Relaxed structures from a DFT study of these cases:
- a single Ag adatom on Ru(0001)
- a 2-atom Ag cluster on Ru(0001)
- a 3-atom Ag cluster on Ru(0001)
- a 4-atom Ag cluster on Ru(0001)
- a 5-atom Ag cluster on Ru(0001)
- a 6-atom Ag cluster on Ru(0001)

They can include metastable forms and reference structures, such as a clean host or a free molecule. Learned potentials proposed many of the starting structures, and made any amorphous part.

A slab (Ag3Ru64), relaxed in r2SCAN+rVV10 with the first 32 atoms held:
67
Lattice="10.7864 0 0 5.3932 9.3413 0 0 0 24.9" pbc="T T F"
Ru 0 0 2
Ru 2.697 0 2
Ru 5.393 0 2
Ru 8.09 0 2
Ru 1.348 2.335 2
Ru 4.045 2.335 2
Ru 6.742 2.335 2
Ru 9.438 2.335 2
Ru 2.697 4.671 2
Ru 5.393 4.671 2
Ru 8.09 4.671 2
Ru 10.786 4.671 2
Ru 4.045 7.006 2
Ru 6.742 7.006 2
Ru 9.438 7.006 2
Ru 12.135 7.006 2
Ru 2.697 1.557 4.127
Ru 5.393 1.557 4.127
Ru 8.09 1.557 4.127
Ru 10.786 1.557 4.127
Ru 4.045 3.892 4.127
Ru 6.742 3.892 4.127
Ru 9.438 3.892 4.127
Ru 12.135 3.892 4.127
Ru 5.393 6.228 4.127
Ru 8.09 6.228 4.127
Ru 10.786 6.228 4.127
Ru 13.483 6.228 4.127
Ru 6.742 8.563 4.127
Ru 9.438 8.563 4.127
Ru 12.135 8.563 4.127
Ru 14.831 8.563 4.127
Ru 0.003 0.002 6.248
Ru 4.045 2.332 6.243
Ru 6.752 2.333 6.237
Ru 12.132 2.339 6.239
Ru 5.4 4.678 6.243
Ru 6.748 7.01 6.243
Ru 14.83 7.012 6.239
Ru 8.093 9.34 6.243
Ru 5.398 0.001 6.259
Ru 8.094 0.002 6.251
Ru 9.442 2.336 6.251
Ru 8.094 4.672 6.259
Ru 10.79 4.675 6.255
Ru 13.482 4.675 6.252
Ru 9.445 7.006 6.257
Ru 12.136 7.007 6.255
Ru 2.684 1.547 8.303
Ru 5.411 1.54 8.31
Ru 8.088 1.561 8.307
Ru 10.797 1.559 8.307
Ru 4.035 3.902 8.306
Ru 6.768 3.889 8.31
Ru 9.441 3.89 8.309
Ru 12.139 3.888 8.312
Ru 5.399 6.249 8.303
Ru 8.088 6.228 8.317
Ru 10.79 6.228 8.314
Ru 13.491 6.23 8.312
Ru 6.746 8.563 8.307
Ru 9.439 8.569 8.317
Ru 12.14 8.566 8.309
Ru 14.838 8.557 8.307
Ag 4.005 2.281 10.582
Ag 5.425 4.737 10.582
Ag 5.32 3.159 12.717

A slab (Ag3Ru64), relaxed in RPBE with the first 32 atoms held:
67
Lattice="10.9376 0 0 5.4688 9.4723 0 0 0 25.2491" pbc="T T F"
Ru 0 0 2.028
Ru 2.735 0 2.028
Ru 5.469 0 2.028
Ru 8.203 0 2.028
Ru 1.367 2.368 2.028
Ru 4.102 2.368 2.028
Ru 6.837 2.368 2.028
Ru 9.57 2.368 2.028
Ru 2.735 4.737 2.028
Ru 5.469 4.737 2.028
Ru 8.203 4.737 2.028
Ru 10.937 4.737 2.028
Ru 4.102 7.104 2.028
Ru 6.836 7.104 2.028
Ru 9.57 7.104 2.028
Ru 12.305 7.104 2.028
Ru 2.735 1.579 4.185
Ru 5.469 1.579 4.185
Ru 8.203 1.579 4.185
Ru 10.937 1.579 4.185
Ru 4.102 3.947 4.185
Ru 6.836 3.947 4.185
Ru 9.57 3.947 4.185
Ru 12.305 3.947 4.185
Ru 5.469 6.315 4.185
Ru 8.203 6.315 4.185
Ru 10.937 6.315 4.185
Ru 13.672 6.315 4.185
Ru 6.837 8.683 4.185
Ru 9.57 8.683 4.185
Ru 12.305 8.683 4.185
Ru 15.039 8.683 4.185
Ru 8.203 0 6.329
Ru 4.108 2.363 6.327
Ru 6.841 2.369 6.328
Ru 9.564 2.369 6.328
Ru 12.297 2.363 6.327
Ru 5.471 4.738 6.344
Ru 8.202 4.738 6.349
Ru 10.933 4.738 6.344
Ru 13.671 4.744 6.327
Ru 4.105 7.108 6.328
Ru 6.837 7.103 6.349
Ru 9.568 7.103 6.349
Ru 12.299 7.108 6.328
Ru 5.467 9.466 6.328
Ru 8.202 9.468 6.344
Ru 10.938 9.465 6.328
Ru 2.734 1.556 8.429
Ru 5.493 1.564 8.407
Ru 8.202 1.581 8.414
Ru 10.913 1.565 8.406
Ru 6.838 3.943 8.424
Ru 9.567 3.944 8.424
Ru 4.12 3.957 8.429
Ru 12.285 3.958 8.429
Ru 5.466 6.319 8.424
Ru 8.203 6.314 8.424
Ru 10.938 6.318 8.424
Ru 13.671 6.343 8.407
Ru 6.831 8.682 8.424
Ru 9.573 8.682 8.424
Ru 12.302 8.682 8.414
Ru 15.04 8.681 8.414
Ag 4.197 2.313 10.771
Ag 12.208 2.311 10.771
Ag 13.669 4.847 10.771

A slab (Ag3Ru64), relaxed in PBEsol with the first 32 atoms held:
67
Lattice="10.7644 0 0 5.3822 9.3222 0 0 0 24.8492" pbc="T T F"
Ru 0 0 1.996
Ru 2.692 0 1.996
Ru 5.382 0 1.996
Ru 8.073 0 1.996
Ru 1.345 2.33 1.996
Ru 4.037 2.33 1.996
Ru 6.728 2.33 1.996
Ru 9.419 2.33 1.996
Ru 2.692 4.662 1.996
Ru 5.382 4.662 1.996
Ru 8.073 4.662 1.996
Ru 10.764 4.662 1.996
Ru 4.037 6.992 1.996
Ru 6.728 6.992 1.996
Ru 9.419 6.992 1.996
Ru 12.11 6.992 1.996
Ru 2.692 1.554 4.119
Ru 5.382 1.554 4.119
Ru 8.073 1.554 4.119
Ru 10.764 1.554 4.119
Ru 4.037 3.884 4.119
Ru 6.728 3.884 4.119
Ru 9.419 3.884 4.119
Ru 12.11 3.884 4.119
Ru 5.382 6.215 4.119
Ru 8.073 6.215 4.119
Ru 10.764 6.215 4.119
Ru 13.456 6.215 4.119
Ru 6.728 8.546 4.119
Ru 9.419 8.546 4.119
Ru 12.11 8.546 4.119
Ru 14.801 8.546 4.119
Ru 8.073 0 6.231
Ru 4.044 2.326 6.227
Ru 6.733 2.332 6.23
Ru 9.412 2.332 6.23
Ru 12.102 2.326 6.227
Ru 5.387 4.664 6.242
Ru 8.073 4.663 6.25
Ru 10.758 4.664 6.243
Ru 13.455 4.67 6.227
Ru 4.04 6.996 6.23
Ru 6.729 6.991 6.25
Ru 12.105 6.996 6.23
Ru 5.38 9.316 6.23
Ru 8.073 9.316 6.243
Ru 10.765 9.316 6.23
Ru 9.417 6.991 6.25
Ru 2.69 1.527 8.294
Ru 5.408 1.538 8.283
Ru 10.737 1.538 8.283
Ru 8.073 1.556 8.288
Ru 4.058 3.897 8.293
Ru 6.73 3.881 8.298
Ru 9.416 3.881 8.298
Ru 12.087 3.897 8.293
Ru 5.38 6.218 8.298
Ru 8.073 6.215 8.297
Ru 10.765 6.218 8.298
Ru 13.455 6.245 8.283
Ru 6.723 8.545 8.298
Ru 9.422 8.545 8.298
Ru 12.108 8.544 8.288
Ru 14.802 8.544 8.288
Ag 4.101 2.294 10.54
Ag 12.045 2.292 10.541
Ag 13.453 4.736 10.54

A slab (Ag3Ru64), relaxed in RPBE with the first 32 atoms held:
67
Lattice="10.9376 0 0 5.4688 9.4723 0 0 0 25.2491" pbc="T T F"
Ru 0 0 2.028
Ru 2.735 0 2.028
Ru 5.469 0 2.028
Ru 8.203 0 2.028
Ru 1.367 2.368 2.028
Ru 4.102 2.368 2.028
Ru 6.837 2.368 2.028
Ru 9.57 2.368 2.028
Ru 2.735 4.737 2.028
Ru 5.469 4.737 2.028
Ru 8.203 4.737 2.028
Ru 10.937 4.737 2.028
Ru 4.102 7.104 2.028
Ru 6.836 7.104 2.028
Ru 9.57 7.104 2.028
Ru 12.305 7.104 2.028
Ru 2.735 1.579 4.185
Ru 5.469 1.579 4.185
Ru 8.203 1.579 4.185
Ru 10.937 1.579 4.185
Ru 4.102 3.947 4.185
Ru 6.836 3.947 4.185
Ru 9.57 3.947 4.185
Ru 12.305 3.947 4.185
Ru 5.469 6.315 4.185
Ru 8.203 6.315 4.185
Ru 10.937 6.315 4.185
Ru 13.672 6.315 4.185
Ru 6.837 8.683 4.185
Ru 9.57 8.683 4.185
Ru 12.305 8.683 4.185
Ru 15.039 8.683 4.185
Ru -0.001 -0.001 6.333
Ru 8.203 -0.001 6.337
Ru 4.098 2.362 6.331
Ru 6.842 2.363 6.324
Ru 9.57 2.366 6.337
Ru 12.298 2.368 6.326
Ru 5.47 4.74 6.33
Ru 8.204 4.735 6.345
Ru 10.937 4.738 6.341
Ru 13.669 4.736 6.34
Ru 6.837 7.106 6.33
Ru 9.573 7.101 6.344
Ru 12.301 7.102 6.341
Ru 15.034 7.108 6.326
Ru 8.201 9.468 6.331
Ru 10.938 9.47 6.345
Ru 2.724 1.569 8.418
Ru 5.478 1.561 8.423
Ru 8.198 1.58 8.413
Ru 10.944 1.579 8.417
Ru 6.855 3.945 8.423
Ru 9.569 3.943 8.421
Ru 12.304 3.941 8.421
Ru 4.091 3.951 8.426
Ru 5.47 6.326 8.418
Ru 8.198 6.314 8.427
Ru 10.938 6.313 8.425
Ru 13.675 6.316 8.421
Ru 6.836 8.681 8.417
Ru 9.568 8.685 8.427
Ru 12.306 8.684 8.421
Ru 15.041 8.675 8.417
Ag 4.051 2.304 10.801
Ag 5.499 4.809 10.8
Ag 5.19 3.318 13.111

A slab (Ag3Ru64), relaxed in PBEsol with the first 32 atoms held:
67
Lattice="10.7644 0 0 5.3822 9.3222 0 0 0 24.8492" pbc="T T F"
Ru 0 0 1.996
Ru 2.692 0 1.996
Ru 5.382 0 1.996
Ru 8.073 0 1.996
Ru 1.345 2.33 1.996
Ru 4.037 2.33 1.996
Ru 6.728 2.33 1.996
Ru 9.419 2.33 1.996
Ru 2.692 4.662 1.996
Ru 5.382 4.662 1.996
Ru 8.073 4.662 1.996
Ru 10.764 4.662 1.996
Ru 4.037 6.992 1.996
Ru 6.728 6.992 1.996
Ru 9.419 6.992 1.996
Ru 12.11 6.992 1.996
Ru 2.692 1.554 4.119
Ru 5.382 1.554 4.119
Ru 8.073 1.554 4.119
Ru 10.764 1.554 4.119
Ru 4.037 3.884 4.119
Ru 6.728 3.884 4.119
Ru 9.419 3.884 4.119
Ru 12.11 3.884 4.119
Ru 5.382 6.215 4.119
Ru 8.073 6.215 4.119
Ru 10.764 6.215 4.119
Ru 13.456 6.215 4.119
Ru 6.728 8.546 4.119
Ru 9.419 8.546 4.119
Ru 12.11 8.546 4.119
Ru 14.801 8.546 4.119
Ru -0.001 -0.001 6.234
Ru 8.074 0 6.238
Ru 4.033 2.325 6.231
Ru 6.734 2.326 6.226
Ru 9.418 2.329 6.238
Ru 12.103 2.332 6.228
Ru 5.385 4.665 6.231
Ru 8.074 4.66 6.245
Ru 10.764 4.663 6.242
Ru 13.451 4.663 6.239
Ru 6.73 6.994 6.231
Ru 9.421 6.989 6.245
Ru 12.108 6.99 6.242
Ru 14.796 6.996 6.228
Ru 8.072 9.318 6.231
Ru 10.764 9.321 6.245
Ru 2.676 1.542 8.291
Ru 5.397 1.535 8.296
Ru 8.07 1.555 8.291
Ru 10.77 1.554 8.291
Ru 4.022 3.892 8.293
Ru 6.751 3.88 8.296
Ru 9.418 3.881 8.293
Ru 12.11 3.879 8.296
Ru 5.384 6.233 8.291
Ru 8.068 6.214 8.302
Ru 10.765 6.214 8.298
Ru 13.459 6.216 8.296
Ru 6.728 8.544 8.291
Ru 9.417 8.549 8.302
Ru 12.112 8.546 8.293
Ru 14.803 8.539 8.291
Ag 4 2.279 10.548
Ag 5.409 4.718 10.548
Ag 5.293 3.158 12.683

A slab (Ag4Ru64), relaxed in r2SCAN+rVV10 with the first 32 atoms held:
68
Lattice="10.7864 0 0 5.3932 9.3413 0 0 0 24.9" pbc="T T F"
Ru 0 0 2
Ru 2.697 0 2
Ru 5.393 0 2
Ru 8.09 0 2
Ru 1.348 2.335 2
Ru 4.045 2.335 2
Ru 6.742 2.335 2
Ru 9.438 2.335 2
Ru 2.697 4.671 2
Ru 5.393 4.671 2
Ru 8.09 4.671 2
Ru 10.786 4.671 2
Ru 4.045 7.006 2
Ru 6.742 7.006 2
Ru 9.438 7.006 2
Ru 12.135 7.006 2
Ru 2.697 1.557 4.127
Ru 5.393 1.557 4.127
Ru 8.09 1.557 4.127
Ru 10.786 1.557 4.127
Ru 4.045 3.892 4.127
Ru 6.742 3.892 4.127
Ru 9.438 3.892 4.127
Ru 12.135 3.892 4.127
Ru 5.393 6.228 4.127
Ru 8.09 6.228 4.127
Ru 10.786 6.228 4.127
Ru 13.483 6.228 4.127
Ru 6.742 8.563 4.127
Ru 9.438 8.563 4.127
Ru 12.135 8.563 4.127
Ru 14.831 8.563 4.127
Ru 8.09 0.011 6.235
Ru 6.737 2.34 6.241
Ru 9.442 2.34 6.241
Ru 5.401 4.668 6.234
Ru 8.09 4.67 6.247
Ru 10.778 4.668 6.234
Ru 4.052 7.004 6.24
Ru 12.127 7.004 6.24
Ru 0.005 0.001 6.256
Ru 2.697 0.001 6.265
Ru 5.388 0.001 6.256
Ru 1.349 2.33 6.258
Ru 4.044 2.33 6.259
Ru 2.697 4.665 6.253
Ru 6.745 7.008 6.253
Ru 9.434 7.009 6.253
Ru 2.696 1.56 8.319
Ru 5.395 1.56 8.311
Ru 8.09 1.587 8.293
Ru 10.784 1.56 8.311
Ru 4.071 3.873 8.303
Ru 6.736 3.892 8.303
Ru 9.444 3.892 8.303
Ru 12.108 3.872 8.302
Ru 5.423 6.215 8.3
Ru 8.09 6.226 8.307
Ru 10.757 6.216 8.3
Ru 13.483 6.212 8.309
Ru 6.742 8.56 8.316
Ru 9.438 8.559 8.316
Ru 12.113 8.579 8.304
Ru 14.853 8.579 8.304
Ag 8.092 0.104 10.575
Ag 2.693 4.541 10.584
Ag 4.129 6.996 10.605
Ag 12.048 7 10.605

A slab (Ag4Ru64), relaxed in r2SCAN+rVV10 with the first 32 atoms held:
68
Lattice="10.7864 0 0 5.3932 9.3413 0 0 0 24.9" pbc="T T F"
Ru 0 0 2
Ru 2.697 0 2
Ru 5.393 0 2
Ru 8.09 0 2
Ru 1.348 2.335 2
Ru 4.045 2.335 2
Ru 6.742 2.335 2
Ru 9.438 2.335 2
Ru 2.697 4.671 2
Ru 5.393 4.671 2
Ru 8.09 4.671 2
Ru 10.786 4.671 2
Ru 4.045 7.006 2
Ru 6.742 7.006 2
Ru 9.438 7.006 2
Ru 12.135 7.006 2
Ru 2.697 1.557 4.127
Ru 5.393 1.557 4.127
Ru 8.09 1.557 4.127
Ru 10.786 1.557 4.127
Ru 4.045 3.892 4.127
Ru 6.742 3.892 4.127
Ru 9.438 3.892 4.127
Ru 12.135 3.892 4.127
Ru 5.393 6.228 4.127
Ru 8.09 6.228 4.127
Ru 10.786 6.228 4.127
Ru 13.483 6.228 4.127
Ru 6.742 8.563 4.127
Ru 9.438 8.563 4.127
Ru 12.135 8.563 4.127
Ru 14.831 8.563 4.127
Ru 4.047 2.333 6.241
Ru 6.751 2.338 6.247
Ru 12.129 2.338 6.247
Ru 5.402 4.676 6.242
Ru 8.096 4.674 6.248
Ru 10.785 4.674 6.248
Ru 13.479 4.676 6.242
Ru 6.749 7.012 6.248
Ru 9.44 6.998 6.246
Ru 12.132 7.012 6.248
Ru 14.834 7.012 6.246
Ru 8.091 9.338 6.246
Ru 10.79 9.338 6.246
Ru 8.096 0.002 6.253
Ru 10.784 0.002 6.253
Ru 9.44 2.334 6.259
Ru 2.672 1.541 8.309
Ru 5.421 1.541 8.309
Ru 8.089 1.562 8.317
Ru 10.79 1.561 8.317
Ru 4.047 3.908 8.312
Ru 6.764 3.897 8.302
Ru 9.44 3.893 8.305
Ru 12.115 3.897 8.301
Ru 5.411 6.247 8.303
Ru 8.09 6.228 8.3
Ru 10.79 6.228 8.3
Ru 13.469 6.246 8.303
Ru 9.44 8.54 8.293
Ru 6.748 8.564 8.312
Ru 12.132 8.564 8.312
Ru 14.834 8.553 8.319
Ag 4.046 0.665 10.584
Ag 2.611 3.114 10.616
Ag 5.483 3.112 10.617
Ag 4.048 5.566 10.595

A slab (Ag4Ru64), relaxed in r2SCAN+rVV10 with the first 32 atoms held:
68
Lattice="10.7864 0 0 5.3932 9.3413 0 0 0 24.9" pbc="T T F"
Ru 0 0 2
Ru 2.697 0 2
Ru 5.393 0 2
Ru 8.09 0 2
Ru 1.348 2.335 2
Ru 4.045 2.335 2
Ru 6.742 2.335 2
Ru 9.438 2.335 2
Ru 2.697 4.671 2
Ru 5.393 4.671 2
Ru 8.09 4.671 2
Ru 10.786 4.671 2
Ru 4.045 7.006 2
Ru 6.742 7.006 2
Ru 9.438 7.006 2
Ru 12.135 7.006 2
Ru 2.697 1.557 4.127
Ru 5.393 1.557 4.127
Ru 8.09 1.557 4.127
Ru 10.786 1.557 4.127
Ru 4.045 3.892 4.127
Ru 6.742 3.892 4.127
Ru 9.438 3.892 4.127
Ru 12.135 3.892 4.127
Ru 5.393 6.228 4.127
Ru 8.09 6.228 4.127
Ru 10.786 6.228 4.127
Ru 13.483 6.228 4.127
Ru 6.742 8.563 4.127
Ru 9.438 8.563 4.127
Ru 12.135 8.563 4.127
Ru 14.831 8.563 4.127
Ru 2.699 0.002 6.247
Ru 1.356 2.338 6.244
Ru 4.041 2.338 6.244
Ru 6.735 2.332 6.239
Ru 9.45 2.332 6.239
Ru 8.092 4.683 6.239
Ru 6.74 7.012 6.244
Ru 9.444 7.012 6.244
Ru 5.398 9.338 6.244
Ru 10.787 9.337 6.244
Ru 5.393 4.674 6.253
Ru 10.792 4.674 6.254
Ru 13.486 4.677 6.258
Ru 12.141 7.005 6.258
Ru 14.83 7.005 6.259
Ru 13.485 9.339 6.254
Ru 8.092 1.538 8.3
Ru 2.699 1.56 8.308
Ru 5.383 1.551 8.304
Ru 10.801 1.551 8.305
Ru 4.049 3.889 8.314
Ru 6.726 3.904 8.3
Ru 9.458 3.904 8.3
Ru 12.134 3.889 8.314
Ru 5.4 6.229 8.314
Ru 8.092 6.243 8.305
Ru 10.783 6.229 8.314
Ru 13.485 6.229 8.316
Ru 6.742 8.563 8.308
Ru 9.442 8.563 8.308
Ru 12.134 8.569 8.314
Ru 14.836 8.569 8.314
Ag 6.657 2.285 10.604
Ag 9.527 2.289 10.604
Ag 8.089 4.772 10.604
Ag 8.091 3.115 12.762

A slab (Ag4Ru64), relaxed in r2SCAN+rVV10 with the first 32 atoms held:
68
Lattice="10.7864 0 0 5.3932 9.3413 0 0 0 24.9" pbc="T T F"
Ru 0 0 2
Ru 2.697 0 2
Ru 5.393 0 2
Ru 8.09 0 2
Ru 1.348 2.335 2
Ru 4.045 2.335 2
Ru 6.742 2.335 2
Ru 9.438 2.335 2
Ru 2.697 4.671 2
Ru 5.393 4.671 2
Ru 8.09 4.671 2
Ru 10.786 4.671 2
Ru 4.045 7.006 2
Ru 6.742 7.006 2
Ru 9.438 7.006 2
Ru 12.135 7.006 2
Ru 2.697 1.557 4.127
Ru 5.393 1.557 4.127
Ru 8.09 1.557 4.127
Ru 10.786 1.557 4.127
Ru 4.045 3.892 4.127
Ru 6.742 3.892 4.127
Ru 9.438 3.892 4.127
Ru 12.135 3.892 4.127
Ru 5.393 6.228 4.127
Ru 8.09 6.228 4.127
Ru 10.786 6.228 4.127
Ru 13.483 6.228 4.127
Ru 6.742 8.563 4.127
Ru 9.438 8.563 4.127
Ru 12.135 8.563 4.127
Ru 14.831 8.563 4.127
Ru 1.351 2.329 6.243
Ru 9.441 2.329 6.243
Ru 2.706 4.676 6.243
Ru 8.085 4.676 6.243
Ru 10.789 4.672 6.239
Ru 4.053 7.011 6.24
Ru 6.739 7.011 6.24
Ru 9.434 7.011 6.243
Ru 12.144 7.011 6.243
Ru 5.396 9.337 6.239
Ru 2.7 0.002 6.258
Ru 5.396 0.006 6.256
Ru 8.092 0.002 6.258
Ru 4.051 2.335 6.256
Ru 6.74 2.335 6.256
Ru 5.396 4.671 6.257
Ru 2.692 1.561 8.317
Ru 5.395 1.558 8.314
Ru 8.099 1.56 8.317
Ru 10.788 1.554 8.306
Ru 4.042 3.899 8.317
Ru 6.749 3.899 8.317
Ru 9.418 3.881 8.3
Ru 12.159 3.88 8.3
Ru 5.396 6.231 8.306
Ru 8.088 6.231 8.306
Ru 13.489 6.231 8.306
Ru 10.789 6.255 8.3
Ru 6.742 8.563 8.306
Ru 9.439 8.557 8.317
Ru 12.139 8.557 8.317
Ru 14.835 8.563 8.306
Ag 10.785 3.017 10.614
Ag 9.355 5.501 10.614
Ag 12.223 5.497 10.614
Ag 10.788 4.672 12.774

A slab (Ag4Ru64), relaxed in RPBE with the first 32 atoms held:
68
Lattice="10.9376 0 0 5.4688 9.4723 0 0 0 25.2491" pbc="T T F"
Ru 0 0 2.028
Ru 2.735 0 2.028
Ru 5.469 0 2.028
Ru 8.203 0 2.028
Ru 1.367 2.368 2.028
Ru 4.102 2.368 2.028
Ru 6.837 2.368 2.028
Ru 9.57 2.368 2.028
Ru 2.735 4.737 2.028
Ru 5.469 4.737 2.028
Ru 8.203 4.737 2.028
Ru 10.937 4.737 2.028
Ru 4.102 7.104 2.028
Ru 6.836 7.104 2.028
Ru 9.57 7.104 2.028
Ru 12.305 7.104 2.028
Ru 2.735 1.579 4.185
Ru 5.469 1.579 4.185
Ru 8.203 1.579 4.185
Ru 10.937 1.579 4.185
Ru 4.102 3.947 4.185
Ru 6.836 3.947 4.185
Ru 9.57 3.947 4.185
Ru 12.305 3.947 4.185
Ru 5.469 6.315 4.185
Ru 8.203 6.315 4.185
Ru 10.937 6.315 4.185
Ru 13.672 6.315 4.185
Ru 6.837 8.683 4.185
Ru 9.57 8.683 4.185
Ru 12.305 8.683 4.185
Ru 15.039 8.683 4.185
Ru 0.004 0 6.343
Ru 5.465 0 6.343
Ru 8.203 0.011 6.323
Ru 1.368 2.363 6.344
Ru 4.101 2.363 6.345
Ru 6.832 2.373 6.326
Ru 9.574 2.373 6.326
Ru 2.734 4.732 6.342
Ru 5.477 4.734 6.32
Ru 8.203 4.736 6.331
Ru 10.929 4.734 6.32
Ru 4.107 7.102 6.331
Ru 6.84 7.107 6.339
Ru 9.567 7.107 6.339
Ru 12.299 7.102 6.331
Ru 2.734 0.001 6.351
Ru 2.734 1.582 8.428
Ru 5.471 1.583 8.42
Ru 8.203 1.609 8.403
Ru 10.935 1.583 8.42
Ru 4.128 3.927 8.414
Ru 6.829 3.947 8.412
Ru 9.577 3.947 8.412
Ru 12.279 3.927 8.414
Ru 5.5 6.303 8.412
Ru 8.203 6.313 8.417
Ru 10.907 6.303 8.412
Ru 13.672 6.296 8.439
Ru 6.837 8.679 8.426
Ru 9.569 8.679 8.426
Ru 12.286 8.7 8.424
Ru 15.058 8.7 8.424
Ag 8.204 0.154 10.769
Ag 2.732 4.56 10.778
Ag 4.209 7.1 10.795
Ag 12.196 7.102 10.795

A slab (Ag4Ru64), relaxed in PBEsol with the first 32 atoms held:
68
Lattice="10.7644 0 0 5.3822 9.3222 0 0 0 24.8492" pbc="T T F"
Ru 0 0 1.996
Ru 2.692 0 1.996
Ru 5.382 0 1.996
Ru 8.073 0 1.996
Ru 1.345 2.33 1.996
Ru 4.037 2.33 1.996
Ru 6.728 2.33 1.996
Ru 9.419 2.33 1.996
Ru 2.692 4.662 1.996
Ru 5.382 4.662 1.996
Ru 8.073 4.662 1.996
Ru 10.764 4.662 1.996
Ru 4.037 6.992 1.996
Ru 6.728 6.992 1.996
Ru 9.419 6.992 1.996
Ru 12.11 6.992 1.996
Ru 2.692 1.554 4.119
Ru 5.382 1.554 4.119
Ru 8.073 1.554 4.119
Ru 10.764 1.554 4.119
Ru 4.037 3.884 4.119
Ru 6.728 3.884 4.119
Ru 9.419 3.884 4.119
Ru 12.11 3.884 4.119
Ru 5.382 6.215 4.119
Ru 8.073 6.215 4.119
Ru 10.764 6.215 4.119
Ru 13.456 6.215 4.119
Ru 6.728 8.546 4.119
Ru 9.419 8.546 4.119
Ru 12.11 8.546 4.119
Ru 14.801 8.546 4.119
Ru 0.005 0.001 6.243
Ru 5.377 0.001 6.243
Ru 8.073 0.011 6.224
Ru 1.346 2.325 6.245
Ru 4.036 2.325 6.246
Ru 6.724 2.335 6.228
Ru 9.423 2.335 6.229
Ru 2.691 4.656 6.24
Ru 5.39 4.659 6.223
Ru 8.073 4.661 6.234
Ru 10.756 4.659 6.223
Ru 4.044 6.99 6.229
Ru 6.731 6.994 6.24
Ru 9.415 6.994 6.24
Ru 12.102 6.99 6.229
Ru 2.691 0.001 6.252
Ru 2.691 1.557 8.303
Ru 5.385 1.557 8.296
Ru 8.073 1.584 8.28
Ru 10.762 1.557 8.296
Ru 4.064 3.864 8.289
Ru 6.722 3.884 8.288
Ru 9.425 3.884 8.288
Ru 12.083 3.864 8.289
Ru 5.414 6.202 8.287
Ru 8.073 6.213 8.291
Ru 10.733 6.202 8.287
Ru 13.455 6.2 8.296
Ru 6.729 8.542 8.301
Ru 9.418 8.541 8.301
Ru 12.087 8.563 8.29
Ru 14.824 8.562 8.29
Ag 8.074 0.094 10.537
Ag 2.69 4.546 10.546
Ag 4.114 6.986 10.568
Ag 12.032 6.988 10.569

A slab (Ag4Ru64), relaxed in RPBE with the first 32 atoms held:
68
Lattice="10.9376 0 0 5.4688 9.4723 0 0 0 25.2491" pbc="T T F"
Ru 0 0 2.028
Ru 2.735 0 2.028
Ru 5.469 0 2.028
Ru 8.203 0 2.028
Ru 1.367 2.368 2.028
Ru 4.102 2.368 2.028
Ru 6.837 2.368 2.028
Ru 9.57 2.368 2.028
Ru 2.735 4.737 2.028
Ru 5.469 4.737 2.028
Ru 8.203 4.737 2.028
Ru 10.937 4.737 2.028
Ru 4.102 7.104 2.028
Ru 6.836 7.104 2.028
Ru 9.57 7.104 2.028
Ru 12.305 7.104 2.028
Ru 2.735 1.579 4.185
Ru 5.469 1.579 4.185
Ru 8.203 1.579 4.185
Ru 10.937 1.579 4.185
Ru 4.102 3.947 4.185
Ru 6.836 3.947 4.185
Ru 9.57 3.947 4.185
Ru 12.305 3.947 4.185
Ru 5.469 6.315 4.185
Ru 8.203 6.315 4.185
Ru 10.937 6.315 4.185
Ru 13.672 6.315 4.185
Ru 6.837 8.683 4.185
Ru 9.57 8.683 4.185
Ru 12.305 8.683 4.185
Ru 15.039 8.683 4.185
Ru 2.734 0 6.332
Ru 1.372 2.368 6.33
Ru 4.095 2.368 6.33
Ru 6.826 2.362 6.327
Ru 9.578 2.362 6.327
Ru 5.466 4.737 6.34
Ru 8.202 4.746 6.326
Ru 10.939 4.737 6.341
Ru 13.671 4.741 6.344
Ru 6.832 7.109 6.33
Ru 9.573 7.109 6.33
Ru 12.308 7.101 6.344
Ru 15.034 7.101 6.344
Ru 5.47 9.466 6.33
Ru 10.934 9.467 6.33
Ru 13.671 9.469 6.341
Ru 2.733 1.58 8.417
Ru 5.46 1.573 8.417
Ru 8.202 1.56 8.418
Ru 10.945 1.573 8.417
Ru 4.102 3.943 8.424
Ru 12.303 3.942 8.424
Ru 6.82 3.955 8.418
Ru 9.585 3.955 8.418
Ru 5.472 6.315 8.424
Ru 8.202 6.324 8.417
Ru 10.933 6.315 8.424
Ru 13.671 6.314 8.427
Ru 6.834 8.682 8.417
Ru 9.571 8.681 8.417
Ru 12.301 8.686 8.424
Ru 15.041 8.685 8.424
Ag 6.735 2.309 10.804
Ag 9.671 2.31 10.805
Ag 8.202 4.853 10.805
Ag 8.201 3.155 13.066
